Relaxed point defects in RbBeBr3 (C2/m)

Each is one defect in a periodic cell, named by the atoms that it adds and removes. Nearby atoms may have rearranged, and its site needn't be the most stable one. Unless it was free, the lattice is the bulk crystal's, which may come from another functional.

One Br vacancy (Be10Br29Rb10, charge +1), relaxed in r2SCAN+rVV10:
49
Lattice="-0.4076 9.3398 5.521 11.3995 0 0.38 -4.8847 4.6699 -11.2319" pbc="T T T"
Br -0.495 4.707 -9.878
Rb 4.212 4.488 -9.377
Rb -3.189 4.558 -7.04
Rb 2.444 9.28 -6.855
Br -3.989 9.427 -6.859
Br 5.053 6.729 -6.82
Br -0.828 7.294 -6.82
Br -0.816 11.381 -6.821
Br 1.662 4.68 -6.628
Be 0.421 3.2 -5.491
Be 0.38 6.119 -5.487
Be 0.366 12.568 -5.494
Be 6.157 7.919 -5.404
Be 6.05 10.843 -5.387
Br -4.225 12.142 -4.468
Br -0.875 4.635 -4.355
Br 4.852 9.33 -4.253
Br 1.637 2.047 -4.16
Br 1.586 7.293 -4.161
Br 1.511 11.313 -4.19
Br 7.331 6.718 -4.074
Rb -1.718 9.383 -4.121
Rb 4.068 4.74 -4.021
Br 7.32 2.595 -3.916
Rb 2.114 9.377 -1.375
Br -1.202 7.289 -1.319
Br -1.173 11.333 -1.283
Br 1.327 4.663 -1.163
Rb 7.586 4.76 -1.23
Br 4.506 6.712 -1.152
Br 4.435 2.668 -1.088
Br 4.542 11.981 -1.069
Br 6.982 9.34 -0.919
Br 10.567 1.661 -0.645
Be -0.232 3.498 -0.412
Be 0.043 6.189 -0.017
Be 5.672 1.48 0.21
Be 5.712 7.882 0.196
Be 5.719 10.775 0.249
Br 1.255 7.275 1.314
Br 4.433 9.31 1.335
Br 10.191 4.609 1.445
Br 6.925 2.657 1.494
Br 6.908 6.697 1.535
Rb 3.802 4.751 1.615
Rb 9.313 9.345 1.761
Rb 1.83 9.278 4.045
Br 9.678 7.238 4.482
Br 6.52 9.355 4.611

One Br vacancy (Be10Br29Rb10, charge -1), relaxed in r2SCAN+rVV10:
49
Lattice="-0.4076 9.3398 5.521 11.3995 0 0.38 -4.8847 4.6699 -11.2319" pbc="T T T"
Br -3.568 6.742 -9.862
Rb 4.254 4.681 -9.531
Rb -3.166 4.717 -7.106
Br -0.733 11.442 -6.937
Br -0.834 7.332 -6.756
Br -3.983 9.304 -6.787
Rb 2.394 9.545 -6.847
Br 1.607 4.667 -6.635
Br 4.916 6.702 -6.649
Be 0.236 12.956 -5.582
Be 0.398 3.21 -5.457
Be 0.396 6.135 -5.478
Be 6.119 7.852 -5.294
Be 6.175 10.781 -5.286
Br -0.854 4.676 -4.323
Br -4.024 11.972 -4.337
Br 1.632 2.028 -4.166
Br 1.645 7.322 -4.197
Br 4.843 9.342 -4.201
Rb -1.578 9.469 -4.153
Br 1.383 11.583 -4.17
Br 7.293 2.694 -4.148
Rb 4.042 4.618 -3.965
Br 7.301 6.673 -3.951
Rb 2.029 9.41 -1.421
Br -1.219 7.278 -1.342
Br 4.548 2.576 -1.171
Br 4.422 6.748 -1.21
Br -1.245 11.355 -1.218
Br 4.469 11.955 -1.217
Rb 7.7 4.292 -1.104
Br 1.322 4.71 -1.094
Br 6.978 9.326 -0.986
Br 10.362 1.999 -0.906
Be 0.098 3.226 0.035
Be 0.004 6.149 0.003
Be 5.689 7.861 0.108
Be 5.689 10.785 0.11
Be 5.51 1.045 0.174
Br 1.181 7.352 1.326
Br 4.455 9.327 1.258
Br 6.886 6.585 1.351
Rb 3.726 4.634 1.538
Br 10.158 4.652 1.512
Br 6.64 2.41 1.591
Rb 9.286 9.28 1.801
Rb 1.887 9.327 4.248
Br 6.847 9.36 4.305
Br 9.89 7.296 4.623

One Rb vacancy (Be10Br30Rb9, charge -1), relaxed in r2SCAN+rVV10:
49
Lattice="-0.4076 9.3398 5.521 11.3995 0 0.38 -4.8847 4.6699 -11.2319" pbc="T T T"
Br -0.434 4.684 -9.911
Br -3.704 6.696 -9.897
Rb 4.612 4.653 -9.406
Br -4.033 9.344 -6.864
Rb 2.435 9.327 -6.867
Br -0.795 11.408 -6.851
Br -0.663 7.432 -6.803
Br 1.687 4.675 -6.653
Br 4.808 6.787 -6.688
Be 0.417 3.215 -5.527
Be 0.418 6.123 -5.505
Be 0.419 12.579 -5.514
Be 6.09 7.872 -5.367
Be 6.116 10.808 -5.341
Br -0.922 4.662 -4.504
Br -4.116 11.994 -4.391
Br 4.83 9.353 -4.225
Br 1.632 11.379 -4.216
Br 1.633 2.099 -4.128
Br 7.273 6.686 -4.057
Br 1.64 7.224 -4.106
Rb -1.756 9.358 -4.141
Br 7.267 2.647 -4.047
Rb 4.15 4.673 -4.021
Rb 2.029 9.334 -1.358
Rb 7.801 4.668 -1.255
Br -1.226 7.307 -1.321
Br -1.073 11.26 -1.315
Br 4.5 2.635 -1.14
Br 1.245 4.674 -1.138
Br 4.487 6.671 -1.118
Br 4.384 11.875 -1.139
Br 10.192 2.032 -0.947
Br 6.948 9.328 -0.943
Be 0.01 3.2 0.007
Be -0.019 6.121 -0.004
Be 5.713 1.455 0.189
Be 5.696 7.865 0.191
Be 5.673 10.795 0.175
Br 1.182 7.308 1.325
Br 4.429 9.298 1.334
Br 6.936 2.65 1.48
Br 10.115 4.668 1.491
Br 6.912 6.677 1.502
Rb 3.578 4.627 1.583
Rb 9.271 9.382 1.753
Rb 1.67 9.345 4.168
Br 9.784 7.301 4.545
Br 6.589 9.348 4.587

One Be vacancy (Be9Br30Rb10, charge -2), relaxed in r2SCAN+rVV10:
49
Lattice="-0.4076 9.3398 5.521 11.3995 0 0.38 -4.8847 4.6699 -11.2319" pbc="T T T"
Br -0.469 4.592 -9.949
Rb 4.705 5.176 -9.608
Br -3.628 6.566 -9.597
Rb -3.184 4.617 -7.031
Rb 2.649 9.407 -7.013
Br -0.822 7.293 -6.88
Br -0.778 11.332 -6.91
Br -4.086 9.306 -6.797
Br 1.665 4.682 -6.737
Br 4.865 6.647 -6.48
Br 4.921 12.034 -6.449
Be 0.452 3.211 -5.555
Be 0.419 6.139 -5.592
Be 0.401 12.498 -5.548
Be 6.11 7.855 -5.236
Be 6.136 10.782 -5.227
Br -0.771 4.675 -4.402
Br 1.722 2.034 -4.319
Br 1.633 7.378 -4.335
Br -3.977 11.891 -4.317
Rb -1.604 9.322 -4.179
Br 1.585 11.304 -4.21
Br 4.858 9.322 -4.098
Br 7.187 2.679 -4.002
Br 7.354 6.702 -3.923
Rb 3.91 4.658 -3.834
Br -1.159 7.339 -1.394
Rb 2.028 9.186 -1.397
Br 10.156 1.906 -1.347
Br -1.194 11.345 -1.307
Rb 8.101 4.539 -1.154
Br 1.336 4.859 -1.214
Br 4.51 6.731 -1.159
Br 4.455 11.989 -1.21
Br 4.507 2.6 -1.128
Br 6.954 9.389 -0.932
Be 0.004 6.02 0.015
Be 5.681 1.395 0.195
Be 5.683 7.905 0.168
Be 5.63 10.839 0.157
Br 4.409 9.352 1.297
Br 1.125 7.388 1.385
Br 6.83 2.624 1.531
Rb 3.289 4.588 1.525
Br 6.84 6.677 1.459
Br 10.059 4.838 1.607
Rb 9.304 9.122 1.739
Rb 1.385 9.669 4.261
Br 6.57 9.295 4.606

One Be vacancy (Be9Br30Rb10, charge -1, atomic moments summing to 0.7 μB), loosely relaxed in r2SCAN+rVV10:
49
Lattice="-0.4076 9.3398 5.521 11.3995 0 0.38 -4.8847 4.6699 -11.2319" pbc="T T T"
Br -0.471 4.661 -9.942
Br -3.745 6.664 -9.718
Rb 4.583 4.991 -9.537
Rb -3.231 4.638 -7.014
Rb 2.628 9.404 -6.966
Br -0.839 7.288 -6.898
Br -0.795 11.399 -6.894
Br -4.047 9.339 -6.781
Br 1.676 4.679 -6.71
Br 4.877 6.677 -6.507
Br 4.945 12.059 -6.52
Be 0.435 3.202 -5.564
Be 0.397 6.131 -5.593
Be 0.405 12.549 -5.546
Be 6.117 7.883 -5.245
Be 6.135 10.812 -5.248
Br -0.825 4.661 -4.437
Br 1.677 2.011 -4.297
Br 1.593 7.369 -4.312
Br -4.003 11.934 -4.318
Rb -1.605 9.319 -4.17
Br 1.616 11.379 -4.222
Br 4.847 9.356 -4.135
Br 7.273 2.636 -4.01
Rb 3.931 4.658 -3.891
Br 7.344 6.715 -3.931
Rb 2.046 9.249 -1.404
Br -1.209 7.278 -1.321
Br -1.204 11.346 -1.331
Br 10.304 2.016 -1.168
Rb 8.007 4.563 -1.157
Br 1.249 4.695 -1.219
Br 4.481 11.99 -1.16
Br 4.488 2.632 -1.136
Br 4.471 6.693 -1.146
Br 6.957 9.342 -0.932
Be -0.013 5.983 0.01
Be 5.684 1.457 0.19
Be 5.68 7.872 0.17
Be 5.666 10.801 0.174
Br 1.165 7.3 1.328
Br 4.416 9.329 1.302
Br 6.849 2.658 1.527
Rb 3.386 4.609 1.525
Br 6.881 6.669 1.463
Br 10.118 4.698 1.609
Rb 9.317 9.224 1.726
Rb 1.515 9.517 4.229
Br 6.586 9.36 4.6

One interstitial Br atom (Be10Br31Rb10, charge +1), relaxed in r2SCAN+rVV10:
51
Lattice="-0.4076 9.3398 5.521 11.3995 0 0.38 -4.8847 4.6699 -11.2319" pbc="T T T"
Br -0.641 4.531 -10.223
Br -3.858 6.629 -9.999
Rb 4.461 4.621 -9.561
Br -0.801 6.111 -8.267
Rb 2.769 9.152 -7.035
Br -3.989 9.325 -6.924
Br -0.91 11.368 -6.902
Rb 7.887 4.47 -6.666
Br 5.018 6.604 -6.68
Br 1.83 4.749 -6.5
Br -0.414 7.692 -6.333
Be 0.631 12.288 -5.831
Be 0.448 3.274 -5.5
Be 6.191 7.846 -5.382
Be 6.094 10.769 -5.429
Be 0.691 6.091 -5.165
Br -4.202 12.044 -4.479
Br -0.815 4.729 -4.372
Br 1.639 11.25 -4.342
Br 1.608 2.041 -4.214
Br 4.925 9.293 -4.248
Br 7.429 6.702 -4.067
Br 7.267 2.556 -3.942
Rb 4.21 4.596 -3.94
Br 1.935 7.21 -3.916
Rb -1.976 9.544 -3.941
Br -1.168 7.322 -1.419
Br -1.154 11.535 -1.381
Rb 2.082 9.364 -1.345
Br 4.41 2.552 -1.245
Br 1.226 4.619 -1.189
Rb 7.771 4.745 -1.238
Br 4.56 6.641 -1.157
Br 4.497 11.905 -1.153
Br 10.099 2.04 -1.084
Br 6.97 9.3 -0.907
Be 5.721 1.396 -0.077
Be -0.097 3.183 -0.106
Be -0.014 6.104 -0.08
Be 5.694 7.816 0.217
Be 5.666 10.729 0.218
Br 6.926 2.493 1.294
Br 1.175 7.266 1.271
Br 4.397 9.267 1.314
Br 10.075 4.663 1.418
Rb 3.525 4.637 1.472
Br 6.874 6.646 1.566
Rb 9.363 9.322 1.658
Rb 1.41 9.354 4.001
Br 6.553 9.226 4.4
Br 9.763 7.244 4.462

One interstitial Br atom (Be10Br31Rb10, charge -1), relaxed in r2SCAN+rVV10:
51
Lattice="-0.4076 9.3398 5.521 11.3995 0 0.38 -4.8847 4.6699 -11.2319" pbc="T T T"
Br -0.38 4.784 -9.963
Br -3.579 6.736 -9.94
Rb 4.776 4.971 -9.62
Rb -2.99 4.625 -7.229
Br -4.12 9.268 -6.993
Br 4.65 6.807 -6.868
Br -0.632 11.56 -6.846
Br 1.575 4.468 -6.749
Br -0.688 7.217 -6.732
Rb 2.173 9.351 -6.563
Be 0.618 12.759 -5.566
Be 0.314 3.136 -5.523
Be 0.555 5.988 -5.451
Be 5.925 7.815 -5.528
Be 6.013 10.797 -5.532
Br -4.217 12.131 -4.675
Br 1.576 1.923 -4.257
Br -0.844 4.628 -4.316
Br 6.991 6.399 -4.287
Br 2.136 12.05 -4.285
Br 4.894 9.331 -4.247
Br 7.294 2.66 -4.051
Rb 4.169 4.307 -4.131
Br 2.053 6.727 -4.137
Rb -2.765 9.176 -3.945
Br 0.179 9.467 -3.949
Rb 2.109 9.234 -1.476
Br 4.636 11.876 -1.321
Rb 7.794 4.692 -1.194
Br -1.236 7.259 -1.247
Br -1.378 11.312 -1.23
Br 10.366 2.108 -1.069
Br 4.49 2.845 -1.072
Br 1.345 4.743 -1.085
Br 4.56 6.665 -1.104
Br 6.997 9.247 -0.769
Be 0.103 3.268 -0.037
Be -0.011 6.111 0.052
Be 5.736 1.614 0.177
Be 5.703 10.783 0.171
Be 5.667 7.811 0.303
Br 4.395 9.367 1.316
Br 1.193 7.288 1.393
Br 6.924 2.738 1.549
Br 10.157 4.597 1.505
Br 6.866 6.657 1.629
Rb 3.675 4.715 1.746
Rb 9.349 9.323 1.804
Rb 1.896 9.437 4.048
Br 9.661 7.177 4.354
Br 6.555 9.659 4.388

One interstitial Rb atom (Be10Br30Rb11, charge +1), relaxed in r2SCAN+rVV10:
51
Lattice="-0.4076 9.3398 5.521 11.3995 0 0.38 -4.8847 4.6699 -11.2319" pbc="T T T"
Br -0.475 4.64 -9.872
Br -3.804 6.695 -9.945
Rb 4.387 4.529 -9.59
Rb -3.254 4.585 -7.195
Br -0.733 7.184 -7.031
Rb 2.527 9.033 -6.99
Br -4.065 9.333 -7.001
Br 1.715 4.568 -6.782
Br -1.054 11.438 -6.821
Br 5.003 6.453 -6.707
Be 0.408 3.172 -5.66
Be 0.415 5.999 -5.669
Be 5.963 10.779 -5.635
Be 0.307 12.542 -5.594
Be 6.169 7.786 -5.529
Br -4.333 12.109 -4.714
Br -0.892 4.579 -4.549
Br 4.78 9.234 -4.451
Rb -1.14 9.186 -4.422
Br 1.584 11.282 -4.372
Br 1.676 2.091 -4.305
Br 1.568 7.19 -4.271
Br 7.49 6.764 -4.172
Br 6.852 3.145 -3.808
Rb 3.883 4.755 -3.825
Rb 7.28 9.497 -2.392
Rb 2.091 9.347 -1.483
Br -1.281 7.346 -1.39
Br -1.208 11.255 -1.435
Br 1.186 4.656 -1.24
Br 4.824 7.199 -1.216
Br 4.788 11.537 -1.196
Br 10.097 2.056 -0.992
Br 4.474 2.756 -0.951
Rb 7.65 4.754 -1.017
Be -0.09 3.211 -0.055
Be -0.045 6.119 -0.1
Be 5.69 1.429 0.23
Be 5.518 7.861 0.724
Br 7.193 9.337 0.654
Be 5.547 10.856 0.715
Br 1.243 7.265 1.189
Br 7.035 2.456 1.523
Br 10.096 4.71 1.456
Rb -1.298 9.368 1.539
Rb 3.349 4.617 1.631
Br 4.104 9.376 1.579
Br 6.318 6.238 1.797
Rb 1.75 9.536 4.129
Br 9.525 7.161 4.334
Br 6.42 9.321 4.493

One interstitial Be atom (Be11Br30Rb10, charge +2), loosely relaxed in r2SCAN+rVV10:
51
Lattice="-0.4076 9.3398 5.521 11.3995 0 0.38 -4.8847 4.6699 -11.2319" pbc="T T T"
Br -0.422 4.667 -9.971
Br -3.655 6.706 -9.836
Rb 4.4 4.727 -9.449
Rb -3.078 4.679 -7.179
Br -0.737 11.413 -6.964
Br -4.025 9.313 -6.855
Rb 2.385 9.306 -6.949
Br -0.841 7.323 -6.776
Br 1.566 4.645 -6.649
Br 4.876 11.894 -6.567
Br 5.005 6.554 -6.494
Be 0.45 12.578 -5.601
Be 0.317 3.2 -5.485
Be 0.37 6.117 -5.475
Be 6.135 7.909 -5.415
Be 6.286 10.896 -5.402
Br -3.996 11.918 -4.35
Br -0.909 4.674 -4.323
Br 1.63 11.381 -4.253
Br 1.503 1.991 -4.164
Br 7.231 2.695 -4.176
Br 1.622 7.288 -4.178
Rb -1.394 9.472 -4.167
Br 4.818 9.309 -4.102
Rb 3.792 4.5 -3.947
Br 7.314 6.957 -3.723
Be 5.903 8.165 -2.563
Br 4.501 6.963 -1.382
Rb 1.761 9.39 -1.372
Br -1.215 7.284 -1.312
Br -1.291 11.34 -1.281
Br 4.317 11.874 -1.261
Br 4.6 2.718 -1.151
Rb 7.954 4.403 -1.206
Br 1.297 4.668 -1.117
Br 6.978 9.358 -1.053
Br 10.318 1.952 -0.915
Be 0.052 3.193 0.037
Be 0.01 6.11 0.015
Be 5.739 1.469 0.18
Be 5.479 10.928 0.186
Be 5.684 7.943 0.288
Br 6.853 6.608 1.344
Br 4.439 9.354 1.328
Br 1.225 7.279 1.352
Br 10.158 4.641 1.536
Br 6.902 2.612 1.569
Rb 3.613 4.579 1.598
Rb 9.396 9.262 1.845
Rb 1.722 9.405 4.165
Br 6.602 9.381 4.52

One interstitial Be atom (Be11Br30Rb10, charge +1, atomic moments summing to 0.6 μB), relaxed in r2SCAN+rVV10:
51
Lattice="-0.4076 9.3398 5.521 11.3995 0 0.38 -4.8847 4.6699 -11.2319" pbc="T T T"
Br -0.545 4.728 -9.978
Br -3.66 6.743 -9.764
Rb 4.404 4.703 -9.435
Rb -3.287 4.807 -6.967
Rb 2.396 9.435 -6.955
Br -0.834 11.451 -6.97
Br -0.848 7.286 -6.782
Br 1.618 4.64 -6.706
Br -4.147 9.339 -6.499
Br 4.892 6.704 -6.262
Be 0.375 3.161 -5.58
Be 0.308 12.625 -5.588
Be 0.396 6.088 -5.508
Be 6.042 11.004 -5.272
Be 5.709 8.214 -5.022
Br 1.537 1.872 -4.29
Br -0.765 4.58 -4.323
Br -4.178 12.131 -4.289
Br 7.323 2.474 -4.161
Br 1.607 7.297 -4.221
Rb -1.537 9.448 -4.164
Br 4.428 9.818 -4.218
Br 1.42 11.449 -4.208
Rb 3.741 4.452 -3.951
Br 7.855 6.5 -3.481
Be 6.24 7.675 -2.882
Br 4.648 6.798 -1.583
Rb 1.921 9.334 -1.47
Br -1.309 11.411 -1.379
Br 6.984 9.283 -1.291
Br -1.052 7.345 -1.243
Br 4.392 11.993 -1.176
Br 4.61 2.736 -1.136
Rb 7.939 4.248 -1.107
Br 1.349 4.647 -1.092
Br 10.373 1.951 -0.885
Be 5.77 7.868 0.035
Be 0.081 3.214 0.081
Be 0.112 6.132 0.065
Be 5.587 10.815 0.069
Be 5.694 1.466 0.219
Br 4.466 9.231 1.112
Br 6.911 6.614 1.249
Br 1.391 7.228 1.378
Br 6.87 2.564 1.65
Rb 3.653 4.571 1.628
Br 10.208 4.678 1.565
Rb 9.384 9.357 1.729
Rb 1.631 9.399 4.165
Br 9.878 7.437 4.469
Br 6.543 9.383 4.555

Br in place of one Rb atom (Be10Br31Rb9, charge +2), relaxed in r2SCAN+rVV10:
50
Lattice="-0.4076 9.3398 5.521 11.3995 0 0.38 -4.8847 4.6699 -11.2319" pbc="T T T"
Br -0.428 4.863 -9.904
Br -3.844 6.673 -9.851
Rb 4.436 4.802 -9.355
Br 7.762 3.138 -7.161
Br -0.686 7.384 -6.937
Br 1.705 4.717 -6.764
Br -3.978 9.359 -6.806
Rb 2.511 9.425 -6.818
Br -0.926 11.52 -6.782
Br 4.869 6.821 -6.615
Br 5.081 12.142 -6.468
Be 0.426 3.325 -5.644
Be 0.444 6.159 -5.633
Be 0.342 12.637 -5.449
Be 6.164 7.873 -5.294
Be 6.137 10.727 -5.337
Br 7.251 2.893 -4.583
Br -0.854 4.706 -4.523
Br -3.701 12.037 -4.469
Br 1.592 2.048 -4.367
Br 1.63 7.281 -4.228
Rb -1.55 9.149 -4.17
Br 4.961 9.41 -4.095
Br 1.464 11.38 -4.104
Rb 4.031 4.726 -4.009
Br 7.306 6.657 -3.998
Rb 2.019 9.085 -1.385
Br -1.144 11.359 -1.419
Br 4.755 2.709 -1.285
Br -1.129 7.336 -1.274
Rb 7.784 4.785 -1.173
Br 4.171 11.707 -1.21
Br 1.274 4.658 -1.111
Br 10.169 2.121 -1.036
Br 4.455 6.638 -1.043
Br 6.91 9.163 -0.885
Be -0.039 3.227 -0.002
Be 0.046 6.121 0.065
Be 5.545 10.627 0.058
Be 5.817 1.518 0.158
Be 5.638 7.782 0.317
Br 1.211 7.277 1.44
Br 4.46 9.347 1.439
Br 6.971 2.704 1.516
Br 10.125 4.703 1.536
Rb 3.575 4.581 1.572
Br 6.806 6.627 1.667
Rb 9.282 9.265 1.81
Rb 1.725 9.647 4.044
Br 6.635 9.294 4.651

Br in place of one Rb atom (Be10Br31Rb9, charge -2), relaxed in r2SCAN+rVV10:
50
Lattice="-0.4076 9.3398 5.521 11.3995 0 0.38 -4.8847 4.6699 -11.2319" pbc="T T T"
Br -0.453 4.691 -9.888
Rb 5.233 4.592 -9.068
Br -4.046 9.203 -7.02
Br 7.634 4.594 -6.853
Br -0.718 11.398 -6.863
Br -0.608 7.462 -6.8
Rb 2.368 9.408 -6.833
Br 1.674 4.658 -6.657
Br 4.64 6.911 -6.677
Be 0.421 3.213 -5.501
Be 0.423 6.11 -5.508
Be 6.192 10.751 -5.529
Be 0.425 12.594 -5.465
Be 6.063 7.862 -5.396
Br -3.938 11.889 -4.665
Br -0.925 4.665 -4.499
Br 4.879 9.451 -4.268
Rb 4.406 4.665 -4.176
Rb -1.725 9.336 -4.154
Br 1.664 2.148 -4.08
Br 1.649 7.208 -4.097
Br 1.575 11.374 -4.136
Br 7.167 2.466 -3.859
Br 7.199 6.834 -3.911
Rb 1.933 9.249 -1.351
Rb 7.8 4.623 -1.304
Br 1.202 4.765 -1.274
Br -1.293 7.323 -1.325
Br -1.02 11.183 -1.252
Br 4.521 2.631 -1.157
Br 4.494 6.63 -1.142
Br 4.231 11.672 -1.089
Br 10.203 2.003 -0.98
Br 6.907 9.318 -0.928
Be 0.051 3.238 -0.125
Be -0.064 6.114 -0.05
Be 5.705 1.455 0.215
Be 5.691 7.822 0.18
Be 5.622 10.736 0.222
Br 1.3 2.135 1.153
Br 1.134 7.265 1.319
Br 10.115 4.634 1.432
Br 4.406 9.171 1.389
Br 6.871 2.701 1.504
Br 6.931 6.636 1.473
Rb 3.62 4.623 1.583
Rb 9.226 9.379 1.781
Rb 1.769 9.369 4.063
Br 9.809 7.293 4.45
Br 6.617 9.347 4.66

Br in place of one Rb atom (Be10Br31Rb9, charge +1, atomic moments summing to 0.8 μB), relaxed in r2SCAN+rVV10:
50
Lattice="-0.4076 9.3398 5.521 11.3995 0 0.38 -4.8847 4.6699 -11.2319" pbc="T T T"
Br -0.42 4.842 -9.927
Br -3.806 6.651 -9.907
Rb 4.427 4.848 -9.355
Br 7.781 3.163 -7.179
Br -0.687 7.396 -6.916
Br 1.681 4.703 -6.756
Br -3.989 9.371 -6.805
Rb 2.482 9.389 -6.823
Br -0.912 11.505 -6.813
Br 4.849 6.828 -6.603
Br 5.069 12.153 -6.448
Be 0.415 3.316 -5.608
Be 0.423 6.156 -5.613
Be 0.348 12.623 -5.475
Be 6.154 7.867 -5.292
Be 6.13 10.735 -5.326
Br 7.243 2.907 -4.579
Br -0.875 4.693 -4.515
Br -3.662 12.016 -4.478
Br 1.591 2.022 -4.361
Br 1.626 7.26 -4.202
Rb -1.532 9.151 -4.178
Br 4.953 9.418 -4.093
Br 1.48 11.37 -4.136
Rb 4.029 4.738 -4.009
Br 7.319 6.675 -3.999
Rb 2.01 9.085 -1.385
Br -1.171 11.324 -1.36
Br 4.746 2.712 -1.289
Br -1.149 7.347 -1.265
Rb 7.801 4.775 -1.176
Br 4.176 11.715 -1.229
Br 1.267 4.677 -1.111
Br 10.159 2.121 -1.038
Br 4.46 6.64 -1.026
Br 6.913 9.188 -0.889
Be -0.035 3.216 -0.006
Be 5.542 10.65 0.046
Be 0.025 6.119 0.072
Be 5.818 1.517 0.162
Be 5.656 7.788 0.313
Br 1.197 7.282 1.44
Br 4.471 9.356 1.434
Br 6.966 2.722 1.496
Br 10.127 4.688 1.539
Rb 3.573 4.56 1.578
Br 6.853 6.65 1.65
Rb 9.291 9.268 1.837
Rb 1.753 9.63 4.051
Br 6.639 9.308 4.633

Br in place of one Rb atom (Be10Br31Rb9, charge -1, atomic moments summing to 0.7 μB), loosely relaxed in r2SCAN+rVV10:
50
Lattice="-0.4076 9.3398 5.521 11.3995 0 0.38 -4.8847 4.6699 -11.2319" pbc="T T T"
Br -0.436 4.686 -9.89
Rb 4.845 4.663 -9.309
Br -4.005 9.321 -6.92
Br 4.618 6.955 -6.782
Br -0.655 7.445 -6.773
Rb 2.352 9.428 -6.832
Br -0.754 11.399 -6.825
Br 1.665 4.666 -6.657
Br 7.782 4.783 -6.729
Be 0.421 3.21 -5.498
Be 0.429 6.124 -5.491
Be 6.045 7.876 -5.519
Be 0.439 12.584 -5.463
Be 6.173 10.776 -5.342
Br -0.889 4.665 -4.446
Br -4.012 11.95 -4.418
Br 7.241 6.501 -4.325
Br 4.955 9.295 -4.185
Br 1.667 2.093 -4.122
Rb 4.146 4.638 -4.118
Br 1.681 7.235 -4.119
Rb -1.689 9.374 -4.13
Br 1.64 11.392 -4.143
Br 7.19 2.503 -3.925
Br -1.27 7.306 -1.35
Rb 7.787 4.616 -1.27
Rb 1.984 9.284 -1.342
Br -1.097 11.245 -1.25
Br 1.262 4.738 -1.211
Br 4.574 6.623 -1.217
Br 4.515 2.626 -1.131
Br 4.338 11.748 -1.141
Br 10.196 2.017 -1.002
Br 6.98 9.308 -0.919
Be 0.031 3.234 -0.114
Be -0.041 6.117 -0.051
Be 5.724 1.451 0.211
Be 5.722 7.811 0.154
Be 5.641 10.725 0.2
Br 1.259 2.101 1.173
Br 1.139 7.293 1.31
Br 4.398 9.176 1.306
Br 10.119 4.651 1.431
Br 6.932 2.641 1.514
Br 6.921 6.625 1.481
Rb 3.611 4.64 1.554
Rb 9.26 9.321 1.787
Rb 1.74 9.332 4.129
Br 9.787 7.279 4.617
Br 6.618 9.329 4.638

Br in place of one Be atom (Be9Br31Rb10, charge +1, atomic moments summing to 1.5 μB), relaxed in r2SCAN+rVV10:
50
Lattice="-0.4076 9.3398 5.521 11.3995 0 0.38 -4.8847 4.6699 -11.2319" pbc="T T T"
Br -0.442 4.588 -9.851
Rb 4.174 4.621 -9.425
Br -3.033 6.929 -9.199
Rb -3.247 4.403 -6.963
Rb 2.488 9.266 -6.888
Br -4.096 9.45 -6.879
Br -0.79 11.291 -6.827
Br 4.915 6.714 -6.744
Br -0.605 7.415 -6.69
Br 1.686 4.629 -6.545
Be 0.391 12.494 -5.503
Be 0.39 3.164 -5.437
Be 0.402 6.046 -5.402
Be 6.094 7.914 -5.407
Be 5.999 10.841 -5.336
Br -0.957 4.622 -4.403
Br -4.22 12.085 -4.418
Br 4.821 9.315 -4.204
Br 1.58 11.267 -4.207
Br 1.56 2.028 -4.054
Br 7.337 6.716 -4.14
Rb -1.822 9.436 -4.137
Rb 4.121 4.6 -3.961
Br 7.278 2.555 -3.863
Br 1.605 7.093 -3.915
Br 1.286 4.92 -1.381
Br -1.253 7.381 -1.409
Rb 7.665 4.816 -1.257
Rb 2.084 9.445 -1.331
Br -1.143 11.302 -1.279
Br 9.791 2.084 -1.181
Br 4.593 6.768 -1.247
Br 4.308 2.579 -1.099
Br 4.55 11.971 -1.095
Br 7.023 9.377 -0.907
Be -0.027 6.166 -0.11
Be 5.595 1.439 0.19
Br 0.135 2.289 0.23
Be 5.738 7.908 0.15
Be 5.713 10.772 0.249
Br 1.178 7.335 1.238
Br 4.415 9.289 1.298
Br 6.808 2.693 1.439
Br 9.955 4.92 1.42
Rb 3.772 4.92 1.465
Br 6.878 6.717 1.556
Rb 9.373 9.215 1.714
Rb 1.787 9.168 4.09
Br 9.647 7.337 4.601
Br 6.445 9.317 4.571

Br in place of one Be atom (Be9Br31Rb10, charge -1), relaxed in r2SCAN+rVV10:
50
Lattice="-0.4076 9.3398 5.521 11.3995 0 0.38 -4.8847 4.6699 -11.2319" pbc="T T T"
Br -0.373 4.575 -9.875
Br -3.295 6.669 -9.456
Rb 4.19 4.691 -9.324
Br -0.853 7.26 -6.973
Rb 2.803 9.406 -7.047
Rb -3.265 4.548 -6.922
Br -0.753 11.294 -6.867
Br -4.072 9.409 -6.843
Br 1.678 4.643 -6.682
Br 4.979 6.648 -6.536
Br 4.987 12.156 -6.428
Be 0.394 6.161 -5.639
Be 0.398 3.203 -5.492
Be 0.435 12.491 -5.54
Be 6.167 7.918 -5.278
Be 6.169 10.845 -5.214
Br -0.798 4.739 -4.41
Br 1.621 7.442 -4.437
Br -3.962 11.926 -4.258
Br 1.587 2.01 -4.182
Rb -1.565 9.339 -4.219
Br 1.653 11.286 -4.244
Br 4.887 9.361 -4.135
Br 7.431 6.811 -3.964
Br 7.086 2.767 -3.885
Rb 3.829 4.687 -3.837
Br 9.636 2.1 -1.642
Br -1.087 7.392 -1.494
Rb 2.036 9.251 -1.425
Br -1.212 11.356 -1.285
Br 1.411 4.929 -1.241
Br 4.602 6.817 -1.222
Br 4.424 2.578 -1.089
Rb 7.821 4.898 -1.112
Br 4.437 11.986 -1.127
Br 6.987 9.463 -0.807
Br -0.108 1.957 -0.123
Be 0.051 6.09 -0.072
Be 5.682 1.42 0.188
Be 5.667 7.982 0.206
Be 5.617 10.869 0.268
Br 1.213 7.395 1.323
Br 4.345 9.381 1.325
Br 6.881 2.667 1.462
Rb 3.56 4.791 1.459
Br 10.026 5.024 1.532
Br 6.735 6.745 1.572
Rb 9.425 8.952 1.694
Rb 1.819 9.216 4.168
Br 6.521 9.287 4.559
